Relaxed structures from a DFT study of these cases:
- a C vacancy near the interface of SiO2 on the polar faces of 4H-SiC
- a C vacancy with 4 N in place of 4 Si beside it near the interface of SiO2 on the polar faces of 4H-SiC

They can include metastable forms and reference structures, such as a clean host or a free molecule. Learned potentials proposed many of the starting structures, and made any amorphous part.

A periodic cell (C90H8N4O63Si116, charge +2), relaxed in HSE06:
281
Lattice="11.0972 0 0 -0.4268 11.089 0 -0.8096 0.6209 25.9901" pbc="T T T"
C 4.038 4.661 0.527
C 4.918 1.657 0.673
C 6.132 6.895 0.739
C 3.145 7.654 0.66
C 8.252 9.063 0.739
C 10.827 0.144 0.808
C 7.941 1.079 0.766
C 1.862 2.409 0.795
C 9.989 3.081 0.834
C 7.009 3.922 0.82
C 0.948 5.329 0.757
C 9.165 6.099 0.839
C 0.162 8.321 0.847
C 5.283 9.846 0.816
C 2.296 10.592 0.798
Si 3.608 2.924 1.238
Si 2.731 5.88 1.19
Si 5.71 5.163 1.313
Si 7.013 10.357 1.293
Si 1.433 0.69 1.408
Si 6.573 2.205 1.373
Si 0.583 3.608 1.414
Si 8.716 4.35 1.42
Si 7.831 7.353 1.374
Si 4.851 8.116 1.357
Si 1.875 8.849 1.372
Si 9.957 9.53 1.407
Si 4.013 11.073 1.382
Si 9.609 1.395 1.53
Si -0.246 6.614 1.467
C 3.594 2.925 3.187
C 5.699 5.147 3.227
C 2.728 5.871 3.161
C 7.006 10.343 3.225
C 1.436 0.697 3.298
C 6.564 2.181 3.272
C 0.595 3.633 3.305
C 8.709 4.385 3.304
C -0.244 6.598 3.328
C 7.849 7.349 3.266
C 4.851 8.108 3.253
C 1.882 8.835 3.273
C 9.972 9.55 3.297
C 4.009 11.068 3.276
C 9.568 1.416 3.374
Si 5.282 3.424 3.839
Si 2.317 4.153 3.831
Si 4.422 6.381 3.847
Si 6.147 0.456 3.875
Si 3.15 1.206 3.855
Si 8.265 2.66 3.913
Si 10.421 4.871 3.918
Si 7.41 5.627 3.875
Si 1.474 7.099 3.877
Si 9.556 7.831 3.912
Si 6.567 8.603 3.86
Si 3.582 9.342 3.888
Si 0.589 10.052 3.906
Si 8.695 10.776 3.928
Si 0.173 1.92 3.952
C 6.138 0.448 5.793
C 3.141 1.202 5.784
C 0.147 1.917 5.838
C 8.245 2.655 5.818
C 5.278 3.42 5.764
C 2.323 4.144 5.777
C 10.42 4.866 5.803
C 7.409 5.621 5.775
C 4.426 6.395 5.764
C 1.476 7.097 5.782
C 9.559 7.828 5.797
C 6.563 8.601 5.769
C 3.582 9.353 5.81
C 0.592 10.056 5.809
C 8.685 10.775 5.816
Si 3.593 2.907 6.305
Si 1.428 0.695 6.425
Si 9.514 1.406 6.431
Si 6.53 2.169 6.356
Si 0.611 3.641 6.404
Si 8.698 4.387 6.387
Si 5.692 5.162 6.371
Si 2.747 5.872 6.407
Si -0.24 6.601 6.389
Si 7.838 7.355 6.382
Si 4.867 8.126 6.415
Si 1.881 8.828 6.414
Si 9.978 9.551 6.422
Si 6.988 10.3 6.443
Si 4.006 11.079 6.371
C 1.434 0.718 8.325
C 9.449 1.408 8.313
N 3.761 2.729 8.273
C 0.683 3.62 8.283
C 8.693 4.343 8.256
C 5.66 5.147 8.26
C 2.762 5.802 8.307
C -0.228 6.595 8.259
C 7.829 7.35 8.255
C 4.858 8.18 8.322
C 1.918 8.839 8.298
C 9.985 9.557 8.302
C 6.975 10.311 8.344
C 4.459 0.242 8.397
C 6.266 2.119 8.358
C 4.849 1.68 8.457
Si 6.92 3.917 8.848
Si 9.134 6.129 8.841
Si 10.017 3.094 8.867
Si 1.034 5.358 8.93
Si 6.124 6.896 8.919
Si 3.191 7.588 8.942
Si 0.182 8.324 8.922
Si 8.274 9.056 8.938
Si 10.351 11.293 8.941
Si 7.711 0.931 9.04
Si 1.951 2.393 8.974
Si 4.029 4.555 8.963
Si 5.284 9.934 9.044
Si 2.271 10.589 8.966
N 7.024 4.091 10.541
C 10.02 3.079 10.704
C 9.16 6.114 10.676
N 2.079 10.472 10.688
C 1.036 5.343 10.815
C 6.103 6.844 10.794
C 3.191 7.595 10.818
C 0.192 8.284 10.796
C 8.327 8.992 10.817
C -0.72 11.316 10.81
C 2.082 2.508 10.883
C 3.927 4.404 10.876
C 7.697 0.893 10.99
Si 8.694 4.36 11.046
C 5.317 9.935 10.986
Si 5.758 5.025 11.336
Si 1.497 0.675 11.361
Si 0.59 3.622 11.449
Si 2.746 5.839 11.445
Si -0.269 6.555 11.406
Si 7.868 7.254 11.414
Si 1.884 8.831 11.376
Si 10.033 9.533 11.416
Si 9.499 1.434 11.505
N 3.363 3.101 11.539
Si 4.88 8.119 11.512
Si 7.106 10.177 11.545
C 6.444 1.12 11.909
C 5.027 11.163 11.914
C 8.698 4.266 12.757
C 3.52 2.936 13.093
C 1.512 0.631 13.175
C 6.586 1.955 13.235
C 5.832 4.989 13.168
C 1.927 8.797 13.23
C 2.792 5.842 13.321
C -0.278 6.482 13.294
C 7.915 7.189 13.3
C 10.063 9.509 13.274
C 4.202 10.979 13.25
C 9.601 1.396 13.443
C 0.549 3.592 13.365
C 4.96 7.996 13.416
C 7.113 10.16 13.421
Si 3.239 1.122 13.715
Si 5.316 3.283 13.7
Si 8.317 2.783 13.78
Si 10.159 4.722 13.803
Si 7.62 5.353 13.762
Si 0.672 10.017 13.847
Si 4.577 6.219 13.87
Si 1.442 7.064 13.861
Si 9.617 7.76 13.86
Si 0.267 1.837 13.954
Si 2.231 4.179 13.971
Si 6.712 8.437 14.025
Si 3.619 9.194 13.965
Si 8.794 10.705 13.981
Si 5.826 11.398 14.097
C 8.653 4.292 15.074
O 5.372 3.421 15.348
H 1.302 7.189 15.306
O 3.071 1.05 15.365
O 4.878 6.009 15.467
O 9.581 7.89 15.482
O 0.787 10.218 15.469
O 0.545 1.642 15.591
O 1.992 4.465 15.585
O 7.044 8.482 15.647
O 3.38 8.958 15.586
O 8.816 10.457 15.602
O 5.689 11.415 15.684
Si 1.69 0.552 16.12
H 8.633 4.307 16.159
Si 8.543 8.947 16.163
Si 5.193 4.684 16.367
Si 2.449 5.095 17.03
O 2.577 6.708 16.988
H 10.459 1.694 17.095
Si 3.143 8.236 17.055
Si 6.262 0.721 17.234
O 7.47 1.78 17.343
O 3.892 4.417 17.278
O 6.324 4.971 17.476
O 4.597 8.228 17.739
O 8.818 8.909 17.718
O 1.395 11.475 17.717
O 4.897 1.431 17.754
O 10.044 1.449 17.928
O 2.099 9.039 17.995
O 6.146 10.412 17.988
O 1.568 4.597 18.289
Si 8.668 2.129 18.378
O 8.841 3.746 18.467
O 9.007 6.448 18.695
Si 5.627 9.036 18.675
Si 1.529 10.289 18.865
Si 8.441 7.945 18.953
O 6.827 8.022 19.043
Si 5.9 4.94 19.09
Si 4.53 2.17 19.159
O 2.972 2.571 19.285
O 5.441 3.443 19.441
Si 8.732 5.034 19.447
H 4.877 5.928 19.414
Si 1.894 3.715 19.631
O 0.102 10.04 19.581
O 8.21 1.475 19.784
O 7.219 5.173 19.991
O 4.885 9.47 20.029
O 2.548 10.592 20.106
O 0.517 3.041 20.15
O 4.965 1.105 20.282
O 9.116 8.559 20.266
O 9.745 4.827 20.68
Si 4.078 10.703 20.668
Si -0.949 9.691 20.77
O 2.441 4.659 20.86
Si 8.702 1.144 21.279
Si -0.51 3.586 21.291
O 9.275 10.956 21.277
O 9.584 2.422 21.76
O 1.059 6.69 21.771
O -0.168 9.034 22.034
O 7.37 0.909 22.204
Si 1.661 5.237 22.164
O 4.529 10.653 22.228
O 0.427 4.204 22.481
Si 0.213 7.652 22.754
Si 5.626 11.528 23.055
O 9.98 6.834 23.242
O 2.537 5.485 23.509
O 5.209 1.572 23.823
O 1.151 7.933 24.055
O 8.814 4.506 24.162
O 4.157 3.724 24.282
O 3.924 8.225 24.316
O 6.667 8.275 24.336
O 6.156 10.687 24.326
O 2.617 1.62 24.409
O 9.73 2.069 24.375
O 5.065 6.029 24.354
O 2.361 10.15 24.382
O 8.703 10.404 24.39
O -0.019 11.294 24.382
Si 9.586 5.921 24.505
Si 3.675 5.194 24.617
Si 4.087 2.217 24.758
Si 2.423 8.593 24.789
Si 5.302 7.55 24.854
Si 7.3 9.706 24.866
Si 1.483 11.361 24.936
Si 9.611 11.665 24.927
Si 8.77 3.163 25.09
O -0.112 5.689 25.341
O 7.414 2.189 25.386
O 8.558 6.809 25.403
H 0.963 3.036 25.691
H 6.23 4.53 25.715
H -0.667 8.895 25.742
H 4.445 10.478 25.713

A periodic cell (C90H8N4O63Si116, charge +1, net moment 1 μB), relaxed in HSE06:
281
Lattice="11.0972 0 0 -0.4268 11.089 0 -0.8096 0.6209 25.9901" pbc="T T T"
C 4.04 4.659 0.53
C 4.92 1.655 0.675
C 6.134 6.892 0.741
C 3.146 7.651 0.662
C 8.252 9.061 0.741
C 10.829 0.142 0.809
C 7.943 1.078 0.768
C 1.864 2.407 0.797
C 9.992 3.08 0.834
C 7.01 3.92 0.821
C 0.95 5.327 0.761
C 9.166 6.098 0.84
C 0.162 8.319 0.847
C 5.285 9.844 0.817
C 2.297 10.59 0.799
Si 3.609 2.921 1.249
Si 2.732 5.878 1.199
Si 5.712 5.159 1.323
Si 7.012 10.356 1.303
Si 1.436 0.688 1.416
Si 6.575 2.203 1.383
Si 0.585 3.605 1.421
Si 8.716 4.349 1.425
Si 7.832 7.351 1.381
Si 4.854 8.114 1.364
Si 1.875 8.847 1.377
Si 9.959 9.529 1.414
Si 4.014 11.071 1.391
Si 9.611 1.393 1.535
Si -0.246 6.612 1.472
C 3.596 2.922 3.188
C 5.7 5.143 3.23
C 2.729 5.868 3.162
C 7.006 10.342 3.227
C 1.439 0.695 3.3
C 6.566 2.179 3.272
C 0.596 3.631 3.306
C 8.71 4.384 3.302
C -0.243 6.597 3.328
C 7.85 7.347 3.269
C 4.853 8.105 3.252
C 1.882 8.833 3.271
C 9.973 9.549 3.299
C 4.01 11.066 3.276
C 9.571 1.413 3.373
Si 2.32 4.149 3.841
Si 6.145 0.456 3.891
Si 3.155 1.204 3.872
Si 8.267 2.658 3.919
Si 5.283 3.417 3.856
Si 10.422 4.868 3.922
Si 7.411 5.623 3.882
Si 4.424 6.378 3.854
Si 1.476 7.098 3.882
Si 9.556 7.83 3.917
Si 6.566 8.603 3.867
Si 3.583 9.339 3.895
Si 0.592 10.051 3.912
Si 8.695 10.775 3.934
Si 0.175 1.918 3.958
C 6.136 0.447 5.792
C 3.145 1.2 5.787
C 0.151 1.915 5.841
C 8.252 2.654 5.806
C 5.279 3.414 5.767
C 2.325 4.141 5.774
C 10.421 4.866 5.804
C 7.409 5.619 5.778
C 4.428 6.39 5.767
C 1.475 7.095 5.782
C 9.558 7.828 5.799
C 6.564 8.6 5.772
C 3.582 9.346 5.797
C 0.594 10.055 5.811
C 8.685 10.775 5.818
Si 3.598 2.902 6.342
Si 1.439 0.696 6.431
Si 9.514 1.41 6.432
Si 6.539 2.165 6.399
Si 0.615 3.641 6.405
Si 8.698 4.38 6.389
Si 5.691 5.15 6.378
Si 2.747 5.867 6.408
Si -0.24 6.6 6.39
Si 7.835 7.354 6.385
Si 4.862 8.125 6.415
Si 1.887 8.827 6.414
Si 9.979 9.553 6.425
Si 6.98 10.307 6.448
Si 4.005 11.069 6.418
N 3.718 2.772 8.249
C 1.443 0.719 8.331
C 9.454 1.41 8.314
C 6.313 2.14 8.32
C 0.679 3.623 8.285
C 8.694 4.346 8.259
C 5.66 5.138 8.268
C 2.76 5.805 8.308
C -0.23 6.597 8.259
C 7.826 7.351 8.257
C 4.856 8.175 8.323
C 1.915 8.837 8.299
C 9.984 9.56 8.304
C 6.967 10.319 8.35
C 4.013 11.285 8.354
C 4.837 1.693 8.491
Si 9.132 6.128 8.838
Si 10.018 3.097 8.864
Si 6.922 3.891 8.851
Si 1.033 5.359 8.927
Si 6.119 6.889 8.916
Si 3.188 7.587 8.937
Si 0.183 8.326 8.918
Si 8.267 9.065 8.936
Si 10.358 11.298 8.938
Si 7.7 0.954 9.037
Si 1.964 2.404 8.967
Si 4.019 4.541 8.957
Si 5.262 9.944 9.042
Si 2.297 10.588 8.964
N 7.024 4.097 10.548
C 10.018 3.08 10.705
C 9.16 6.114 10.676
N 2.078 10.472 10.693
C 1.035 5.343 10.815
C 6.103 6.845 10.795
C 3.191 7.597 10.819
C 0.193 8.284 10.795
C 8.329 8.991 10.817
C -0.719 11.317 10.81
C 2.08 2.508 10.884
C 3.927 4.407 10.878
C 7.7 0.888 10.992
Si 8.691 4.361 11.042
C 5.324 9.932 10.989
Si 5.757 5.026 11.331
Si 1.499 0.675 11.356
Si 0.59 3.621 11.444
Si 2.748 5.839 11.44
Si -0.269 6.556 11.399
Si 7.867 7.255 11.407
Si 1.885 8.835 11.371
Si 10.034 9.535 11.41
Si 9.495 1.431 11.498
N 3.352 3.112 11.548
Si 4.883 8.124 11.506
Si 7.108 10.176 11.539
C 6.442 1.118 11.914
C 5.03 11.166 11.919
C 8.699 4.268 12.756
C 3.517 2.939 13.095
C 1.511 0.633 13.176
C 6.585 1.958 13.239
C 5.831 4.992 13.17
C 1.927 8.797 13.23
C 2.791 5.843 13.321
C -0.278 6.483 13.292
C 7.914 7.191 13.299
C 10.063 9.51 13.273
C 4.199 10.98 13.255
C 9.601 1.397 13.443
C 0.549 3.594 13.366
C 4.959 7.997 13.417
C 7.114 10.16 13.422
Si 3.237 1.124 13.713
Si 5.315 3.286 13.698
Si 8.317 2.784 13.776
Si 10.159 4.724 13.799
Si 7.619 5.354 13.758
Si 0.672 10.018 13.843
Si 0.265 1.838 13.949
Si 4.575 6.221 13.866
Si 1.441 7.065 13.856
Si 9.616 7.761 13.853
Si 2.23 4.181 13.968
Si 6.711 8.438 14.02
Si 3.618 9.197 13.96
Si 8.793 10.707 13.976
Si 5.827 11.398 14.088
C 8.652 4.293 15.072
H 1.301 7.188 15.302
O 3.069 1.054 15.367
O 5.369 3.423 15.351
O 4.87 6.012 15.469
O 9.581 7.889 15.479
O 0.786 10.217 15.469
O 0.54 1.641 15.592
O 1.994 4.465 15.589
O 7.043 8.481 15.647
O 3.379 8.961 15.587
O 8.817 10.459 15.602
O 5.691 11.413 15.681
Si 1.687 0.553 16.114
H 8.631 4.311 16.157
Si 8.543 8.948 16.154
Si 5.191 4.688 16.363
Si 2.451 5.097 17.028
O 2.576 6.71 16.995
Si 3.141 8.238 17.049
H 10.449 1.678 17.075
Si 6.259 0.722 17.226
O 7.467 1.782 17.346
O 3.895 4.423 17.285
O 6.323 4.975 17.475
O 4.896 1.434 17.749
O 4.594 8.23 17.741
O 8.817 8.909 17.713
O 1.393 11.475 17.714
O 10.045 1.454 17.92
O 2.098 9.039 17.996
O 6.142 10.417 17.991
O 1.57 4.6 18.291
Si 8.669 2.128 18.375
O 8.84 3.746 18.472
O 9.005 6.449 18.698
Si 5.625 9.039 18.673
Si 8.44 7.948 18.947
Si 1.53 10.291 18.86
O 6.826 8.026 19.041
Si 5.898 4.942 19.085
Si 4.53 2.171 19.154
O 2.972 2.572 19.286
O 5.441 3.444 19.44
Si 8.729 5.035 19.449
H 4.876 5.929 19.417
Si 1.895 3.718 19.631
O 0.104 10.042 19.582
O 8.218 1.472 19.782
O 7.216 5.174 19.989
O 4.886 9.47 20.03
O 0.517 3.045 20.149
O 2.55 10.595 20.103
O 4.966 1.106 20.276
O 9.115 8.562 20.262
O 9.742 4.828 20.683
Si 4.08 10.705 20.666
Si -0.947 9.689 20.77
O 2.443 4.659 20.862
Si 8.704 1.143 21.28
Si -0.509 3.588 21.292
O 9.278 10.955 21.278
O 9.586 2.422 21.757
O 1.06 6.687 21.772
O -0.168 9.027 22.032
O 7.369 0.911 22.201
Si 1.665 5.236 22.169
O 4.53 10.659 22.225
O 0.429 4.203 22.481
Si 0.215 7.648 22.758
Si 5.627 11.53 23.058
O 9.982 6.829 23.243
O 2.54 5.483 23.512
O 5.209 1.575 23.822
O 1.155 7.932 24.054
O 8.821 4.502 24.159
O 4.153 3.722 24.28
O 3.925 8.224 24.317
O 6.665 8.276 24.337
O 6.159 10.686 24.322
O 2.621 1.615 24.408
O 9.73 2.065 24.373
O 5.064 6.028 24.352
O 2.359 10.147 24.381
O 8.703 10.403 24.39
O -0.017 11.294 24.381
Si 9.587 5.918 24.51
Si 3.676 5.192 24.627
Si 4.088 2.217 24.766
Si 2.425 8.592 24.796
Si 5.302 7.548 24.861
Si 7.301 9.706 24.872
Si 1.484 11.359 24.942
Si 9.613 11.663 24.933
Si 8.774 3.16 25.095
O -0.109 5.694 25.341
O 7.417 2.187 25.386
O 8.554 6.804 25.401
H 0.966 3.034 25.693
H 6.229 4.528 25.716
H -0.669 8.893 25.743
H 4.446 10.476 25.715

A periodic cell (C90H8N4O63Si116), relaxed in HSE06:
281
Lattice="11.0972 0 0 -0.4268 11.089 0 -0.8096 0.6209 25.9901" pbc="T T T"
C 4.038 4.66 0.536
C 4.919 1.658 0.679
C 6.133 6.893 0.743
C 3.145 7.654 0.665
C 8.254 9.061 0.739
C 10.829 0.143 0.81
C 7.941 1.081 0.77
C 1.864 2.41 0.802
C 9.992 3.083 0.835
C 7.008 3.922 0.822
C 0.949 5.329 0.765
C 9.165 6.099 0.841
C 0.162 8.32 0.847
C 5.283 9.847 0.819
C 2.295 10.593 0.801
Si 2.731 5.879 1.212
Si 3.607 2.923 1.267
Si 5.71 5.159 1.334
Si 7.013 10.356 1.303
Si 1.436 0.693 1.425
Si 6.573 2.207 1.392
Si 0.585 3.608 1.431
Si 8.714 4.351 1.431
Si 7.832 7.351 1.386
Si 4.853 8.116 1.371
Si 1.874 8.85 1.385
Si 9.96 9.53 1.419
Si 4.012 11.074 1.401
Si 9.61 1.395 1.539
Si -0.247 6.614 1.477
C 3.593 2.927 3.196
C 5.695 5.142 3.235
C 2.726 5.872 3.165
C 7.012 10.339 3.217
C 1.439 0.701 3.303
C 6.562 2.182 3.276
C 0.593 3.636 3.308
C 8.707 4.385 3.303
C -0.246 6.6 3.329
C 7.849 7.346 3.269
C 4.853 8.106 3.253
C 1.882 8.838 3.273
C 9.974 9.55 3.299
C 4.008 11.071 3.279
C 9.572 1.414 3.372
Si 6.151 0.451 3.885
Si 3.154 1.215 3.896
Si 8.265 2.657 3.927
Si 5.274 3.417 3.882
Si 2.317 4.153 3.871
Si 10.418 4.871 3.929
Si 7.405 5.621 3.889
Si 4.419 6.378 3.864
Si 1.474 7.102 3.888
Si 9.555 7.832 3.921
Si 6.567 8.603 3.87
Si 3.585 9.343 3.904
Si 0.594 10.058 3.918
Si 8.696 10.777 3.937
Si 0.175 1.923 3.967
C 6.162 0.426 5.761
C 3.137 1.207 5.8
C 0.15 1.922 5.845
C 8.248 2.646 5.803
C 5.273 3.418 5.785
C 2.329 4.139 5.777
C 10.409 4.873 5.805
C 7.402 5.617 5.781
C 4.422 6.392 5.772
C 1.469 7.108 5.783
C 9.554 7.833 5.8
C 6.567 8.594 5.773
C 3.592 9.354 5.795
C 0.596 10.064 5.813
C 8.692 10.774 5.819
Si 1.447 0.708 6.437
Si 9.518 1.412 6.434
Si 6.512 2.151 6.397
Si 0.615 3.656 6.413
Si 8.687 4.371 6.39
Si 5.68 5.142 6.386
Si 2.733 5.867 6.415
Si -0.245 6.606 6.39
Si 7.834 7.348 6.387
Si 4.862 8.124 6.417
Si 1.897 8.841 6.413
Si 9.986 9.556 6.426
Si 6.989 10.3 6.446
Si 4.02 11.106 6.415
Si 3.618 2.881 6.481
C 5.114 1.423 8.061
N 3.409 3.072 8.246
C 1.472 0.754 8.336
C 9.49 1.396 8.319
C 6.431 2.03 8.333
C 0.59 3.658 8.294
C 8.657 4.335 8.261
C 5.628 5.108 8.272
C 2.722 5.891 8.318
C -0.248 6.615 8.261
C 7.823 7.338 8.26
C 4.871 8.14 8.328
C 1.924 8.874 8.3
C 9.998 9.564 8.306
C 6.998 10.29 8.359
C 4.124 11.173 8.36
Si 6.893 3.852 8.832
Si 9.12 6.117 8.834
Si -0.274 0.214 8.935
Si 9.988 3.105 8.863
Si 3.93 4.583 8.942
Si 1.01 5.381 8.922
Si 6.116 6.851 8.913
Si 3.179 7.615 8.934
Si 0.194 8.339 8.913
Si 8.287 9.045 8.935
Si 2.334 10.618 8.944
Si 1.921 2.492 8.952
Si 7.78 0.906 9.068
Si 5.312 9.867 9.07
N 7.003 4.068 10.537
C 10.003 3.074 10.71
C 9.155 6.102 10.676
N 2.103 10.492 10.681
C 1.027 5.351 10.818
C 6.106 6.831 10.797
C 3.195 7.61 10.823
C 0.204 8.289 10.795
C 8.347 8.974 10.822
C -0.706 11.313 10.813
C 2.051 2.525 10.885
C 3.909 4.435 10.879
C 7.732 0.854 11.016
Si 8.671 4.347 11.035
C 5.359 9.902 11.012
Si 1.509 0.693 11.342
Si 5.738 5.013 11.316
Si 0.576 3.627 11.442
Si 2.74 5.851 11.44
Si -0.273 6.559 11.394
Si 7.868 7.243 11.406
Si 1.897 8.852 11.362
Si 10.046 9.534 11.409
Si 9.51 1.423 11.504
N 3.329 3.134 11.546
Si 4.891 8.109 11.511
Si 7.132 10.151 11.558
C 6.458 1.1 11.915
C 5.047 11.149 11.92
C 8.688 4.267 12.752
C 3.51 2.944 13.089
C 1.514 0.635 13.172
C 6.588 1.953 13.238
C 5.825 4.986 13.165
C 1.929 8.804 13.228
C 2.783 5.85 13.327
C -0.282 6.486 13.291
C 7.913 7.186 13.304
C 10.067 9.51 13.277
C 4.203 10.976 13.253
C 0.54 3.6 13.372
C 4.961 7.99 13.427
C 7.121 10.151 13.441
C 9.606 1.395 13.454
Si 3.238 1.126 13.704
Si 5.311 3.282 13.688
Si 8.317 2.782 13.774
Si 10.151 4.726 13.794
Si 7.61 5.35 13.755
Si 0.675 10.023 13.838
Si 0.268 1.842 13.948
Si 4.569 6.215 13.863
Si 1.437 7.072 13.853
Si 9.615 7.76 13.852
Si 2.224 4.185 13.963
Si 6.712 8.43 14.03
Si 3.621 9.195 13.956
Si 8.8 10.706 13.984
Si 5.831 11.392 14.083
C 8.647 4.293 15.069
O 5.364 3.411 15.347
H 1.293 7.205 15.3
O 3.077 1.054 15.364
O 4.866 6.002 15.47
O 9.583 7.886 15.482
O 0.791 10.218 15.469
O 0.546 1.643 15.596
O 1.991 4.466 15.592
O 3.382 8.964 15.589
O 8.825 10.456 15.613
O 7.045 8.473 15.66
O 5.691 11.413 15.681
Si 1.695 0.554 16.107
H 8.628 4.311 16.154
Si 8.546 8.944 16.155
Si 5.189 4.676 16.355
Si 2.453 5.095 17.024
O 2.581 6.709 17
Si 3.143 8.238 17.045
H 10.447 1.666 17.066
Si 6.258 0.724 17.222
O 7.466 1.784 17.35
O 3.895 4.416 17.287
O 6.321 4.961 17.471
O 4.895 1.439 17.749
O 4.594 8.232 17.744
O 8.822 8.907 17.716
O 1.4 11.474 17.712
O 10.048 1.458 17.919
O 2.101 9.035 18
O 6.139 10.423 17.996
O 1.574 4.605 18.293
Si 8.67 2.127 18.374
O 8.839 3.745 18.478
O 9.003 6.448 18.703
Si 5.624 9.042 18.673
Si 8.44 7.949 18.948
Si 1.532 10.291 18.857
O 6.827 8.031 19.045
Si 5.893 4.939 19.078
Si 4.526 2.172 19.153
O 2.968 2.571 19.29
O 5.434 3.447 19.448
H 4.875 5.932 19.405
Si 8.725 5.034 19.452
Si 1.894 3.722 19.632
O 0.106 10.043 19.582
O 8.222 1.47 19.782
O 7.209 5.174 19.986
O 4.885 9.471 20.031
O 0.513 3.051 20.147
O 2.549 10.596 20.103
O 4.965 1.107 20.274
O 9.118 8.56 20.264
O 9.734 4.828 20.688
Si 4.079 10.706 20.668
Si -0.944 9.688 20.771
O 2.442 4.658 20.866
Si 8.703 1.141 21.282
Si -0.512 3.589 21.295
O 9.278 10.953 21.277
O 9.587 2.42 21.756
O 1.057 6.684 21.773
O -0.165 9.024 22.031
O 7.366 0.913 22.197
Si 1.666 5.235 22.176
O 4.53 10.663 22.226
O 0.429 4.201 22.481
Si 0.215 7.646 22.765
Si 5.626 11.534 23.064
O 9.981 6.829 23.244
O 2.538 5.481 23.516
O 5.206 1.579 23.822
O 1.159 7.931 24.053
O 8.826 4.5 24.156
O 4.149 3.724 24.279
O 3.923 8.228 24.318
O 6.659 8.279 24.334
O 6.162 10.688 24.32
O 2.623 1.613 24.407
O 9.726 2.065 24.372
O 5.057 6.032 24.351
O 2.352 10.148 24.38
O 8.702 10.406 24.387
O -0.018 11.299 24.379
Si 9.587 5.918 24.516
Si 3.674 5.192 24.639
Si 4.086 2.22 24.776
Si 2.425 8.595 24.805
Si 5.299 7.549 24.868
Si 7.302 9.705 24.876
Si 1.481 11.361 24.949
Si 9.613 11.665 24.939
Si 8.773 3.162 25.1
O -0.109 5.702 25.342
O 7.414 2.192 25.385
O 8.547 6.801 25.399
H 0.967 3.039 25.698
H 6.227 4.531 25.718
H -0.668 8.896 25.743
H 4.439 10.479 25.716
